Relaxed surfaces of Ca10S18Si4Sr5Li2 (P3m1)

Miller indices refer to the conventional cell with roughly a = 4.1 Å, c = 63.2 Å. A slab's termination, or an adsorbate's site, needn't be the most stable one. Unless it was free, the lattice is the bulk crystal's, which may come from another functional.

A (0001) slab (10 Ca, 2 Li, 18 S, 4 Si and 5 Sr atoms), relaxed in r2SCAN+rVV10 with the first 31 atoms held:
39
Lattice="4.0734 0 0 -2.0367 3.5277 0 0 0 76.8672" pbc="T T F"
Sr 2.037 1.176 13.56
S 0 0 15.359
Ca 0 2.352 16.974
S 2.037 1.176 18.589
Sr 0 0 20.388
S 0 2.352 22.187
Ca 2.037 1.176 23.802
S 0 0 25.417
Sr 0 2.352 27.216
S 2.037 1.176 29.016
Ca 0 0 30.641
S 0 2.352 32.12
Si 0 2.352 34.269
Si 2.037 1.176 34.97
S 2.037 1.176 37.119
Ca 0 0 38.606
S 0 2.352 40.093
Si 0 2.352 42.242
Si 2.037 1.176 42.943
S 2.037 1.176 45.092
Ca 0 0 46.572
S 0 2.352 48.202
Ca 2.037 1.176 49.824
S 0 0 51.439
Sr 0 2.352 53.238
S 2.037 1.176 55.037
Ca 0 0 56.652
S 0 2.352 58.267
Sr 2.037 1.176 60.066
S 0 0 61.864
Ca 0 2.352 63.48
Li 0 2.352 7.808
S 2.037 1.176 8.492
Ca 0 0 10.148
S 0 2.352 11.762
S 2.037 1.176 65.099
Ca 0 0 66.719
S 0 2.352 68.375
Li 2.037 1.176 69.058
